Relaxed structures from a DFT study of a vacancy of Zr in free-standing monolayer 1T-ZrSe2

They can include metastable forms and reference structures, such as a clean host or a free molecule. Learned potentials proposed many of the starting structures, and made any amorphous part.

A slab (Se72Zr35, charge +2), relaxed in HSE06:
107
Lattice="22.7534 0 0 -11.3767 19.705 0 0 0 19" pbc="T T F"
Se 20.828 1.249 7.584
Se 7.551 17.348 7.65
Se 16.963 1.159 7.679
Se 18.931 4.474 7.833
Se 5.665 14.139 7.782
Se 9.517 14.057 7.825
Se 1.838 14.221 7.813
Se 3.721 17.524 7.76
Se 13.235 1.13 7.888
Se 15.159 4.418 7.917
Se -1.893 7.644 7.931
Se 1.937 7.616 7.946
Se -0.038 10.933 7.879
Se 3.788 10.889 7.859
Se 7.605 10.862 7.894
Se -1.969 14.256 7.915
Se -0.066 17.551 7.89
Se 9.45 1.144 8.007
Se 11.374 4.4 8.003
Se 5.73 7.61 7.972
Se 9.504 7.64 8.013
Se 13.285 7.678 8.009
Se 17.061 7.697 7.986
Se 11.406 10.933 8.006
Se -3.837 10.969 7.961
Se 15.141 11.017 8.037
Se -5.775 14.301 8.029
Se -3.879 17.585 8.032
Se 0.284 4.28 8.057
Se 7.584 4.368 8.101
Se 13.241 14.373 8.078
Se 5.604 1.125 8.241
Se 3.82 4.308 8.18
Se -7.717 17.765 8.279
Se 11.137 17.851 8.461
Zr 19.003 0.033 8.937
Zr 20.822 3.223 9.183
Zr 5.621 16.418 9.248
Zr 3.743 13.133 9.347
Zr 9.264 16.138 9.335
Zr 17.07 3.272 9.383
Zr 1.874 9.859 9.425
Zr 7.492 13.025 9.394
Zr -0.022 13.139 9.417
Zr 1.871 16.413 9.374
Zr 3.839 19.689 9.364
Zr 11.442 0.009 9.494
Zr 13.309 3.279 9.502
Zr -3.773 6.539 9.548
Zr -0.034 6.586 9.467
Zr 3.857 6.647 9.548
Zr 15.192 6.574 9.546
Zr 5.674 9.844 9.467
Zr -1.911 9.867 9.479
Zr -3.804 13.146 9.521
Zr -1.9 16.431 9.482
Zr 7.711 0.049 9.613
Zr 9.544 3.32 9.626
Zr 7.642 6.586 9.619
Zr 11.428 6.569 9.586
Zr 9.497 9.823 9.551
Zr 17.067 9.836 9.562
Zr 13.276 9.851 9.593
Zr 11.337 13.095 9.59
Zr 15.15 13.122 9.64
Zr -5.697 16.413 9.581
Zr 13.208 16.37 9.728
Se 0.993 0.772 9.771
Zr 5.787 3.351 9.79
Zr 2.035 3.537 9.943
Zr 4.082 0.017 10.048
Se 9.799 18.539 10.333
Se 19.05 2.01 10.773
Se 5.836 18.623 10.752
Se 3.788 15.328 10.892
Se 7.448 15.296 10.945
Se 15.255 2.135 10.976
Se -1.877 5.37 10.982
Se 17.101 5.382 11.046
Se 0.002 8.761 11.025
Se -1.887 12.058 11.038
Se 1.883 12.058 10.965
Se 5.628 12.058 10.988
Se 0.013 15.325 10.989
Se 1.962 18.585 10.969
Se 11.462 2.163 11.102
Se 13.319 5.446 11.11
Se 15.191 8.744 11.131
Se -3.771 8.766 11.08
Se 3.771 8.82 11.065
Se 7.562 8.812 11.103
Se 11.375 8.768 11.143
Se -5.688 12.08 11.128
Se 9.39 12.052 11.064
Se -3.796 15.348 11.096
Se 11.21 15.294 11.106
Se -1.834 18.59 11.104
Se 7.703 2.191 11.24
Se -0.037 2.335 11.211
Se 9.528 5.496 11.177
Se 5.716 5.595 11.214
Se 13.242 12.049 11.159
Se -7.642 15.394 11.228
Se 1.899 5.677 11.27
Se -9.524 18.877 11.332
Se 3.907 2.317 11.416
Se -5.522 18.554 11.368

A slab (Se72Zr35, charge +2), relaxed in HSE06:
107
Lattice="22.7534 0 0 -11.3767 19.705 0 0 0 19" pbc="T T F"
Se 20.705 1.246 7.569
Se 18.725 4.569 7.844
Se 7.514 17.311 7.816
Se 16.875 1.167 7.852
Se 2.159 1.193 8.024
Se 9.502 14.029 8.048
Se 5.652 14.116 8.048
Se 3.707 17.498 8.006
Se 13.226 1.138 8.138
Se 15.094 4.455 8.138
Se -1.897 7.667 8.13
Se -0.021 10.927 8.146
Se 3.788 10.877 8.149
Se 1.844 14.2 8.104
Se -0.042 17.525 8.15
Se 9.52 1.146 8.223
Se 5.827 1.172 8.209
Se 0.162 4.254 8.164
Se 4.006 4.429 8.155
Se 1.94 7.617 8.171
Se 5.745 7.632 8.233
Se 17.007 7.729 8.202
Se 7.604 10.854 8.177
Se -3.835 10.964 8.211
Se -1.939 14.232 8.18
Se -5.749 14.258 8.241
Se -3.81 17.539 8.206
Se 7.69 4.43 8.268
Se 11.395 4.428 8.254
Se 9.521 7.663 8.291
Se 13.265 7.696 8.284
Se 11.397 10.926 8.273
Se 15.127 11.013 8.281
Se 13.232 14.331 8.259
Se -7.665 17.578 8.264
Se 11.103 17.873 8.577
Zr 18.975 0.037 9.01
Zr 20.575 3.337 9.038
Zr 9.272 16.148 9.497
Zr 5.629 16.415 9.49
Zr 16.973 3.275 9.554
Zr 3.746 13.121 9.64
Zr 3.828 19.667 9.584
Zr 2.228 3.405 9.66
Zr -0.02 6.519 9.661
Zr -3.81 6.608 9.706
Zr -1.9 9.849 9.714
Zr 1.865 9.835 9.701
Zr 7.491 13.032 9.66
Zr -0.021 13.122 9.716
Zr -1.884 16.411 9.744
Zr 1.88 16.398 9.654
Zr 0.062 19.693 9.736
Zr 7.709 0.009 9.777
Zr 4.035 0.064 9.761
Zr 5.875 3.341 9.844
Zr 9.568 3.305 9.849
Zr 13.28 3.276 9.761
Zr 3.847 6.642 9.799
Zr 15.172 6.594 9.814
Zr 5.674 9.84 9.753
Zr 9.497 9.838 9.843
Zr -5.7 9.873 9.8
Zr 11.343 13.111 9.828
Zr -3.801 13.152 9.769
Zr -5.681 16.44 9.751
Zr 13.206 16.412 9.82
Se 0.803 0.961 9.925
Zr 7.649 6.599 9.877
Zr 11.421 6.583 9.877
Zr 13.269 9.868 9.868
Zr 15.154 13.157 9.851
Se 9.775 18.593 10.443
Se 19.123 2.064 10.807
Se 5.878 18.656 10.929
Se -1.939 5.237 11.019
Se 15.274 2.136 11.201
Se 17.111 5.372 11.226
Se 3.812 15.331 11.162
Se 7.483 15.334 11.164
Se 1.982 18.588 11.221
Se 3.896 2.258 11.332
Se 1.898 5.434 11.274
Se -3.78 8.73 11.3
Se -0.016 8.685 11.252
Se 3.77 8.781 11.332
Se -1.899 12.026 11.295
Se 1.886 12.024 11.252
Se 5.645 12.062 11.27
Se 9.403 12.08 11.327
Se 0.017 15.316 11.269
Se -3.814 15.352 11.32
Se 11.231 15.359 11.263
Se -5.624 18.635 11.348
Se -1.838 18.594 11.326
Se -9.486 19.006 11.282
Se 7.668 2.177 11.396
Se 11.458 2.157 11.358
Se 13.321 5.443 11.379
Se 5.715 5.509 11.391
Se 9.523 5.476 11.43
Se 7.564 8.799 11.387
Se 11.38 8.781 11.431
Se 15.196 8.759 11.391
Se -5.704 12.092 11.369
Se 13.249 12.09 11.399
Se -7.673 15.465 11.382

A slab (Se72Zr35), relaxed in HSE06:
107
Lattice="22.7534 0 0 -11.3767 19.705 0 0 0 19" pbc="T T F"
Se 20.713 1.18 7.284
Se 16.944 1.108 7.616
Se 18.891 4.48 7.616
Se 0.224 4.481 7.698
Se 7.611 17.273 7.701
Se 15.136 4.4 7.824
Se -1.9 7.724 7.798
Se 3.741 17.491 7.799
Se 13.225 1.092 7.878
Se 3.94 4.391 7.95
Se 1.981 7.7 7.86
Se 5.748 7.658 7.95
Se 17.045 7.709 7.878
Se 3.821 10.934 7.887
Se -3.837 11.012 7.931
Se -0.02 10.983 7.865
Se 5.701 14.143 7.863
Se 1.858 14.234 7.866
Se -0.076 17.525 7.932
Se 9.409 1.092 8.022
Se 11.356 4.382 7.961
Se 9.493 7.659 8.009
Se 13.262 7.682 7.962
Se 7.621 10.903 7.952
Se 15.137 11.014 8.022
Se 9.545 14.102 7.954
Se -1.964 14.273 7.963
Se 7.582 4.363 8.052
Se 11.391 10.961 8.053
Se -5.768 14.34 8.101
Se -3.924 17.533 8.1
Se 5.497 1.029 8.268
Se 13.236 14.432 8.269
Se -7.798 17.64 8.427
Se 1.555 1.066 8.625
Se 11.232 17.828 8.627
Zr 19.049 0.015 8.831
Zr 20.891 3.204 8.83
Zr 17.113 3.259 9.233
Zr -0.019 6.589 9.313
Zr 5.663 16.43 9.315
Zr 13.305 3.259 9.441
Zr -3.75 6.539 9.358
Zr 15.209 6.556 9.441
Zr -1.911 9.869 9.426
Zr 1.869 9.881 9.407
Zr 3.755 13.149 9.408
Zr 1.877 16.429 9.427
Zr 3.841 19.687 9.358
Zr 11.378 0.002 9.5
Zr 2.039 3.533 9.494
Zr 11.416 6.548 9.543
Zr 3.848 6.664 9.496
Zr -5.687 9.854 9.499
Zr 5.689 9.854 9.499
Zr 7.531 13.044 9.501
Zr -0.038 13.161 9.455
Zr 9.338 16.176 9.502
Zr 7.538 0.022 9.64
Zr 9.502 3.28 9.571
Zr 7.623 6.559 9.589
Zr 9.51 9.827 9.591
Zr 13.289 9.84 9.572
Zr -3.83 13.153 9.558
Zr 15.129 13.169 9.641
Zr -1.927 16.449 9.559
Zr 5.715 3.277 9.683
Zr 11.398 13.12 9.685
Zr -5.735 16.45 9.766
Zr -9.513 16.504 10.169
Zr -7.671 19.694 10.168
Se 0.147 1.879 10.371
Se 9.825 18.642 10.373
Se 19.176 2.068 10.573
Se -1.857 5.276 10.73
Se 5.882 18.679 10.731
Se 15.302 2.175 10.899
Se 17.146 5.369 10.899
Se -0.012 8.747 10.945
Se 3.797 15.345 10.946
Se 13.343 5.435 11.036
Se 1.834 5.606 11.043
Se -3.758 8.694 10.976
Se 3.758 8.805 11.046
Se -1.883 12.026 11.037
Se 1.886 12.05 10.989
Se 5.631 12.05 11.048
Se 0.023 15.326 11.037
Se 7.439 15.317 11.048
Se 1.97 18.616 10.977
Se 11.454 2.183 11.067
Se 9.52 5.474 11.133
Se 5.677 5.566 11.135
Se 11.398 8.726 11.133
Se 15.215 8.697 11.068
Se 7.558 8.775 11.111
Se -5.666 12 11.121
Se 9.397 12.008 11.138
Se -1.847 18.616 11.121
Se 7.638 2.217 11.199
Se 13.278 11.984 11.2
Se -3.758 15.308 11.176
Se 3.767 2.436 11.297
Se 11.154 15.227 11.3
Se -7.513 15.228 11.383
Se -5.565 18.601 11.383
Se -9.334 18.528 11.716

A slab (Se72Zr35, charge -1, net moment 1 μB), relaxed in r2SCAN+rVV10:
107
Lattice="22.7573 0 0 -11.3786 19.7084 0 0 0 19" pbc="T T F"
Se 20.698 1.131 7.432
Se 18.892 4.466 7.649
Se 16.964 1.092 7.696
Se 0.168 4.445 7.736
Se 15.125 4.406 7.815
Se -1.903 7.708 7.822
Se 7.612 17.364 7.767
Se 3.765 17.482 7.844
Se 13.22 1.086 7.875
Se 3.881 4.349 7.936
Se 11.346 4.38 7.927
Se 5.713 7.647 7.933
Se 1.954 7.687 7.874
Se 13.252 7.689 7.925
Se 17.052 7.703 7.87
Se 3.808 10.948 7.903
Se 7.596 10.923 7.936
Se -3.82 10.999 7.934
Se -0.012 10.97 7.892
Se 1.875 14.227 7.903
Se 5.694 14.187 7.889
Se -0.051 17.511 7.942
Se 9.416 1.08 7.994
Se 7.567 4.357 8.006
Se 9.476 7.662 7.961
Se 11.384 10.972 7.992
Se 15.153 10.998 7.987
Se 9.515 14.17 7.957
Se -1.94 14.257 7.973
Se -5.735 14.312 8.071
Se 13.268 14.349 8.14
Se -3.876 17.515 8.074
Se 5.525 1.02 8.196
Se 11.468 17.461 8.172
Se -7.669 17.635 8.304
Se 1.459 0.967 8.606
Zr 20.85 3.188 8.928
Zr 7.686 19.702 9.064
Zr 17.092 3.256 9.261
Zr -0.03 6.558 9.349
Zr 13.287 3.266 9.427
Zr -3.772 6.544 9.382
Zr 15.194 6.559 9.421
Zr -1.905 9.858 9.45
Zr 1.878 9.862 9.44
Zr 5.705 16.43 9.403
Zr 3.846 19.694 9.376
Zr 9.489 3.28 9.534
Zr 1.995 3.455 9.492
Zr 3.837 6.647 9.488
Zr 7.601 6.559 9.542
Zr 11.399 6.568 9.501
Zr 5.713 9.897 9.492
Zr 9.487 9.854 9.526
Zr 13.277 9.861 9.531
Zr 17.056 9.859 9.491
Zr 3.789 13.143 9.463
Zr -0.012 13.156 9.485
Zr 7.606 13.176 9.496
Zr 1.899 16.43 9.459
Zr 9.501 16.464 9.511
Zr 0.01 19.701 9.496
Zr 7.554 0.007 9.604
Zr 5.695 3.254 9.63
Zr -3.816 13.14 9.56
Zr 11.373 13.157 9.598
Zr 15.131 13.178 9.612
Zr -1.917 16.438 9.566
Zr -5.726 16.432 9.729
Zr 13.224 16.507 9.948
Zr -7.663 19.652 10.065
Se 0.109 1.761 10.398
Se 19.104 2.182 10.694
Se -1.879 5.301 10.791
Se 9.4 18.669 10.825
Se 15.258 2.192 10.918
Se 17.105 5.404 10.914
Se 5.782 18.668 10.858
Se 1.826 5.537 11.043
Se 13.314 5.45 11.014
Se -3.774 8.697 10.991
Se -0.012 8.732 10.976
Se 15.19 8.712 11.046
Se 3.763 8.77 11.047
Se 1.893 12.035 11.025
Se 3.803 15.343 11.002
Se 7.506 15.319 11.046
Se 1.943 18.624 11.003
Se 11.431 2.193 11.052
Se 5.677 5.538 11.105
Se 9.502 5.476 11.092
Se 11.381 8.737 11.086
Se 7.573 8.771 11.081
Se -5.671 11.993 11.112
Se -1.882 12.015 11.058
Se 5.657 12.036 11.053
Se 9.435 12.023 11.105
Se 13.259 12.001 11.149
Se 0.029 15.321 11.064
Se -1.858 18.621 11.116
Se 7.624 2.209 11.161
Se 3.766 2.373 11.248
Se -3.747 15.302 11.174
Se 11.234 15.272 11.242
Se -7.532 15.235 11.299
Se -5.578 18.596 11.342
Se -9.368 18.495 11.568

A slab (Se72Zr35, charge -2), relaxed in r2SCAN+rVV10:
107
Lattice="22.7573 0 0 -11.3786 19.7084 0 0 0 19" pbc="T T F"
Se 20.663 1.111 7.552
Se 18.9 4.467 7.712
Se 17.004 1.088 7.765
Se 15.146 4.407 7.836
Se 0.145 4.465 7.774
Se 7.591 17.429 7.834
Se 13.223 1.092 7.868
Se 3.872 4.368 7.929
Se 11.358 4.385 7.908
Se -1.902 7.708 7.879
Se 1.942 7.695 7.911
Se 5.706 7.659 7.936
Se 9.48 7.667 7.943
Se 13.269 7.686 7.922
Se 17.072 7.698 7.908
Se 7.59 10.931 7.933
Se -0.013 10.967 7.933
Se 3.803 10.958 7.93
Se 1.876 14.225 7.931
Se 5.687 14.208 7.916
Se 9.495 14.185 7.942
Se -0.04 17.503 7.938
Se 3.774 17.475 7.868
Se 9.425 1.084 7.961
Se 7.573 4.372 7.977
Se -3.807 10.988 7.967
Se 11.392 10.956 7.964
Se 15.179 10.978 7.992
Se -1.929 14.245 7.988
Se 11.458 17.379 8.012
Se -3.856 17.507 8.041
Se 5.542 1.042 8.138
Se 13.307 14.25 8.057
Se -5.717 14.289 8.061
Se -7.613 17.657 8.199
Se 1.461 1.008 8.581
Zr 20.858 3.165 8.993
Zr 17.099 3.241 9.308
Zr 7.712 19.673 9.308
Zr 13.288 3.269 9.422
Zr -3.766 6.537 9.443
Zr -0.031 6.554 9.411
Zr 15.203 6.557 9.44
Zr 3.856 19.702 9.373
Zr 9.488 3.281 9.498
Zr 1.998 3.461 9.504
Zr 7.605 6.563 9.526
Zr 11.404 6.577 9.483
Zr 3.842 6.656 9.503
Zr -1.904 9.857 9.503
Zr 1.88 9.868 9.476
Zr 5.722 9.912 9.501
Zr 9.491 9.868 9.508
Zr 13.285 9.871 9.52
Zr 17.055 9.863 9.524
Zr -0.007 13.165 9.518
Zr 3.799 13.154 9.494
Zr 7.625 13.207 9.501
Zr 11.374 13.175 9.539
Zr 1.905 16.441 9.481
Zr 5.722 16.438 9.462
Zr 9.547 16.536 9.5
Zr 0.014 19.702 9.477
Zr 7.544 0.008 9.557
Zr 5.691 3.252 9.592
Zr -3.813 13.143 9.579
Zr 15.134 13.191 9.628
Zr -1.924 16.445 9.561
Zr -5.743 16.429 9.693
Zr 13.181 16.516 9.692
Zr -7.688 19.647 10.007
Se 0.14 1.767 10.42
Se 19.097 2.236 10.801
Se 15.233 2.193 10.94
Se -1.87 5.32 10.863
Se 5.686 18.65 10.943
Se 11.419 2.198 11.033
Se 17.089 5.415 10.96
Se 13.301 5.452 11.013
Se -3.775 8.704 11.04
Se -0.001 8.745 11.026
Se 3.791 15.344 11.037
Se 1.917 18.634 11.009
Se 9.32 18.613 10.988
Se 7.626 2.207 11.123
Se 1.846 5.54 11.076
Se 5.693 5.53 11.093
Se 9.504 5.472 11.069
Se 11.38 8.737 11.07
Se 15.178 8.717 11.062
Se 3.78 8.773 11.067
Se 7.588 8.773 11.073
Se -5.667 11.998 11.133
Se -1.882 12.03 11.093
Se 1.899 12.044 11.058
Se 5.671 12.039 11.069
Se 9.461 12.03 11.086
Se 13.246 12.006 11.133
Se 0.021 15.335 11.079
Se 7.537 15.317 11.059
Se -1.87 18.634 11.093
Se 3.794 2.357 11.23
Se -7.561 15.271 11.236
Se -3.757 15.32 11.164
Se 11.298 15.29 11.166
Se -5.582 18.602 11.289
Se -9.37 18.452 11.448

A slab (Se72Zr35, charge -2, net moment 2 μB), relaxed in r2SCAN+rVV10:
107
Lattice="22.7573 0 0 -11.3786 19.7084 0 0 0 19" pbc="T T F"
Se 20.767 1.145 7.629
Se 18.918 4.459 7.738
Se 16.989 1.087 7.75
Se 0.095 4.434 7.79
Se 15.128 4.406 7.814
Se 7.597 17.404 7.836
Se 13.239 1.076 7.883
Se 3.842 4.384 7.921
Se 7.573 4.366 7.939
Se 11.351 4.382 7.891
Se -1.884 7.704 7.878
Se 1.921 7.692 7.907
Se 5.693 7.676 7.925
Se 9.476 7.676 7.915
Se 13.26 7.695 7.896
Se 17.063 7.711 7.879
Se 0.001 10.969 7.948
Se 3.791 10.958 7.939
Se 7.585 10.954 7.938
Se 5.686 14.209 7.933
Se 3.775 17.485 7.897
Se 9.445 1.07 7.964
Se -3.794 10.991 7.961
Se 11.385 10.98 7.96
Se 15.17 10.998 7.971
Se -1.915 14.247 8.006
Se 1.886 14.229 7.956
Se 9.508 14.202 7.963
Se -0.03 17.499 7.965
Se 5.618 1.039 8.067
Se -5.697 14.283 8.062
Se 13.279 14.326 8.089
Se -3.837 17.499 8.059
Se 1.875 1.017 8.169
Se -7.614 17.527 8.188
Se 11.44 17.515 8.165
Zr 19.072 0.022 9.19
Zr 20.887 3.193 9.153
Zr 17.095 3.268 9.297
Zr 13.286 3.274 9.41
Zr -3.764 6.534 9.409
Zr 0 6.536 9.433
Zr 15.187 6.568 9.41
Zr 3.842 19.703 9.416
Zr 11.381 0.001 9.498
Zr 1.872 3.236 9.469
Zr 5.661 3.264 9.529
Zr 9.475 3.28 9.486
Zr 3.779 6.542 9.484
Zr 7.576 6.566 9.477
Zr 11.383 6.569 9.459
Zr -1.896 9.845 9.496
Zr 1.9 9.844 9.506
Zr -5.688 9.855 9.498
Zr 5.691 9.856 9.497
Zr 9.481 9.866 9.488
Zr 13.275 9.867 9.5
Zr -0.001 13.141 9.535
Zr 3.805 13.144 9.518
Zr 7.603 13.17 9.513
Zr 1.906 16.432 9.51
Zr 5.719 16.445 9.471
Zr 9.507 16.479 9.539
Zr 7.541 0.008 9.582
Zr -3.806 13.143 9.586
Zr 11.38 13.176 9.568
Zr 15.145 13.176 9.589
Zr -1.905 16.435 9.587
Zr -5.714 16.443 9.703
Zr -7.69 19.687 9.817
Zr -9.505 16.516 9.852
Se -0.056 2.184 10.83
Se 18.995 2.186 10.816
Se 9.499 18.691 10.842
Se 15.217 2.212 10.94
Se -1.899 5.388 10.912
Se 17.077 5.429 10.936
Se 5.759 18.672 10.935
Se 11.411 2.212 11.03
Se 1.874 5.511 11.038
Se 9.495 5.483 11.039
Se 13.294 5.465 10.99
Se -3.79 8.715 11.025
Se -0.004 8.733 11.037
Se 11.379 8.741 11.047
Se 15.175 8.72 11.035
Se 1.934 18.64 11.032
Se 7.607 2.227 11.101
Se 5.695 5.504 11.064
Se 3.796 8.758 11.057
Se 7.59 8.753 11.055
Se -5.682 12 11.117
Se -1.879 12.016 11.1
Se 1.904 12.035 11.08
Se 5.686 12.034 11.071
Se 9.459 12.018 11.09
Se 13.265 12.006 11.12
Se 0.03 15.328 11.105
Se 3.806 15.343 11.058
Se 7.536 15.324 11.079
Se -1.858 18.635 11.114
Se 3.786 2.308 11.168
Se -3.745 15.304 11.183
Se 11.287 15.275 11.213
Se -7.536 15.251 11.264
Se -5.606 18.623 11.251
Se -9.393 18.567 11.371

A slab (Se72Zr35, charge +1, net moment 1 μB), relaxed in HSE06:
107
Lattice="22.7534 0 0 -11.3767 19.705 0 0 0 19" pbc="T T F"
Se 20.692 1.196 7.439
Se 16.941 1.126 7.759
Se 0.182 4.469 7.8
Se 18.876 4.478 7.76
Se 7.606 17.32 7.791
Se -1.92 7.709 7.895
Se 1.952 7.701 7.923
Se 3.804 10.943 7.934
Se -0.032 10.98 7.923
Se 1.854 14.249 7.92
Se 5.686 14.171 7.912
Se 3.743 17.522 7.889
Se 13.23 1.108 7.983
Se 3.917 4.404 7.98
Se 11.372 4.384 8.046
Se 15.14 4.4 7.954
Se 5.74 7.663 7.988
Se 13.269 7.669 8.044
Se 17.037 7.699 7.983
Se 7.611 10.905 7.982
Se -3.847 10.988 7.987
Se 9.525 14.118 7.97
Se -1.96 14.273 7.983
Se -0.06 17.549 7.986
Se 9.43 1.11 8.07
Se 7.603 4.378 8.082
Se 9.501 7.653 8.056
Se 11.39 10.936 8.076
Se 15.134 10.989 8.066
Se -5.774 14.295 8.069
Se -3.887 17.564 8.071
Se 5.57 1.076 8.184
Se 13.233 14.352 8.183
Se -7.776 17.626 8.242
Se 1.476 1.067 8.695
Se 11.191 17.917 8.712
Zr 19.03 0.032 8.99
Zr 20.867 3.216 8.992
Zr 17.097 3.27 9.393
Zr -0.029 6.6 9.407
Zr 5.651 16.438 9.395
Zr 2.035 3.549 9.55
Zr -3.758 6.54 9.487
Zr 3.839 6.676 9.533
Zr -1.914 9.875 9.496
Zr 1.866 9.886 9.465
Zr 5.68 9.861 9.533
Zr 7.519 13.048 9.521
Zr -0.032 13.159 9.5
Zr 3.753 13.155 9.459
Zr 9.325 16.176 9.542
Zr 1.873 16.433 9.492
Zr 3.837 19.697 9.483
Zr 11.391 0.013 9.582
Zr 9.503 3.297 9.638
Zr 13.299 3.27 9.563
Zr 7.62 6.572 9.628
Zr 11.41 6.553 9.621
Zr 15.197 6.559 9.562
Zr 9.497 9.824 9.621
Zr 13.275 9.834 9.634
Zr 17.065 9.839 9.581
Zr 15.139 13.128 9.65
Zr -3.822 13.153 9.566
Zr -5.719 16.443 9.636
Zr -1.92 16.443 9.568
Zr 7.58 0.034 9.654
Zr 5.723 3.316 9.689
Zr 11.368 13.096 9.682
Zr 3.804 0.034 9.918
Zr 13.251 16.401 9.925
Se 0.164 1.893 10.51
Se 9.81 18.619 10.525
Se 19.159 2.078 10.735
Se -1.855 5.306 10.862
Se 5.86 18.661 10.857
Se 15.278 2.175 11.036
Se 17.134 5.392 11.037
Se -0.013 8.762 11.021
Se 1.876 12.061 11.043
Se 3.791 15.343 11.014
Se 13.318 5.452 11.146
Se 1.852 5.599 11.11
Se -3.766 8.73 11.074
Se 3.759 8.809 11.092
Se 7.551 8.784 11.149
Se -1.903 12.052 11.082
Se 5.635 12.057 11.086
Se -3.813 15.341 11.149
Se -0.005 15.334 11.081
Se 7.458 15.308 11.1
Se 1.941 18.606 11.071
Se 7.611 2.207 11.223
Se 11.425 2.183 11.158
Se 9.498 5.484 11.195
Se 5.671 5.557 11.167
Se 11.379 8.746 11.192
Se 15.2 8.726 11.156
Se 9.401 12.022 11.158
Se 13.271 12.016 11.218
Se -5.686 12.053 11.159
Se -1.898 18.608 11.161
Se 3.793 2.365 11.256
Se 11.224 15.24 11.252
Se -7.552 15.319 11.318
Se -5.663 18.59 11.317
Se -9.28 18.499 11.561

A slab (Se72Zr35, charge +2), relaxed in HSE06:
107
Lattice="22.7534 0 0 -11.3767 19.705 0 0 0 19" pbc="T T F"
Se 20.688 1.191 7.396
Se 16.961 1.122 7.684
Se 0.182 4.474 7.744
Se 18.885 4.454 7.682
Se 7.592 17.309 7.745
Se -1.903 7.705 7.82
Se 3.753 17.5 7.823
Se 13.242 1.095 7.889
Se 3.917 4.397 7.93
Se 15.145 4.393 7.861
Se 1.966 7.699 7.874
Se 5.734 7.661 7.935
Se 17.048 7.689 7.887
Se 3.812 10.936 7.896
Se 7.609 10.909 7.935
Se -3.828 10.99 7.914
Se -0.013 10.973 7.87
Se 9.527 14.114 7.932
Se 1.867 14.23 7.871
Se 5.691 14.153 7.876
Se -1.948 14.261 7.933
Se -0.055 17.524 7.915
Se 9.428 1.095 7.991
Se 7.584 4.364 8.016
Se 11.363 4.378 7.952
Se 9.495 7.655 7.98
Se 13.267 7.676 7.952
Se 11.389 10.955 8.017
Se 15.142 10.992 7.991
Se -5.757 14.309 8.034
Se -3.894 17.535 8.034
Se 5.526 1.042 8.188
Se 13.236 14.398 8.189
Se -7.773 17.624 8.308
Se 1.522 1.078 8.584
Se 11.202 17.848 8.587
Zr 19.03 0.01 8.956
Zr 20.882 3.219 8.954
Zr 17.108 3.259 9.321
Zr -0.023 6.591 9.348
Zr -3.757 6.54 9.393
Zr -1.911 9.869 9.43
Zr 1.871 9.875 9.428
Zr 3.76 13.146 9.429
Zr 1.875 16.425 9.432
Zr 5.657 16.428 9.351
Zr 3.833 19.688 9.396
Zr 13.305 3.262 9.461
Zr 2.039 3.529 9.498
Zr 11.411 6.548 9.53
Zr 15.204 6.551 9.461
Zr 3.844 6.655 9.496
Zr -5.686 9.851 9.489
Zr 5.689 9.852 9.496
Zr 7.534 13.048 9.497
Zr -3.823 13.151 9.521
Zr -0.031 13.154 9.454
Zr 9.339 16.174 9.499
Zr -1.924 16.439 9.522
Zr 0.001 19.703 9.49
Zr 7.545 0.014 9.588
Zr 5.722 3.274 9.642
Zr 9.506 3.277 9.552
Zr 7.619 6.556 9.56
Zr 9.508 9.828 9.56
Zr 13.291 9.834 9.553
Zr 11.402 13.113 9.644
Zr 15.137 13.163 9.588
Zr -5.729 16.444 9.667
Zr -9.504 16.486 10.043
Zr -7.653 19.692 10.043
Se 0.179 1.85 10.405
Se 9.861 18.624 10.408
Se 19.152 2.08 10.687
Se -1.859 5.309 10.801
Se 5.849 18.66 10.804
Se 15.272 2.167 10.951
Se 17.137 5.395 10.951
Se -3.763 8.711 10.991
Se -0.011 8.75 10.97
Se -1.887 12.027 11.031
Se 1.884 12.048 11.007
Se 0.017 15.325 11.032
Se 3.793 15.338 10.973
Se 1.95 18.608 10.993
Se 11.435 2.177 11.068
Se 13.329 5.441 11.05
Se 5.691 5.549 11.115
Se 9.515 5.471 11.115
Se 1.853 5.591 11.062
Se 11.395 8.729 11.115
Se 15.209 8.713 11.067
Se 3.771 8.795 11.055
Se 7.57 8.766 11.093
Se -5.668 12.011 11.093
Se 5.645 12.041 11.056
Se 9.416 12.001 11.116
Se -3.763 15.308 11.123
Se 7.461 15.304 11.064
Se -1.86 18.607 11.094
Se 7.629 2.201 11.164
Se 13.286 11.997 11.165
Se 3.789 2.393 11.25
Se -7.502 15.243 11.305
Se 11.198 15.226 11.251
Se -5.576 18.579 11.305
Se -9.305 18.508 11.604
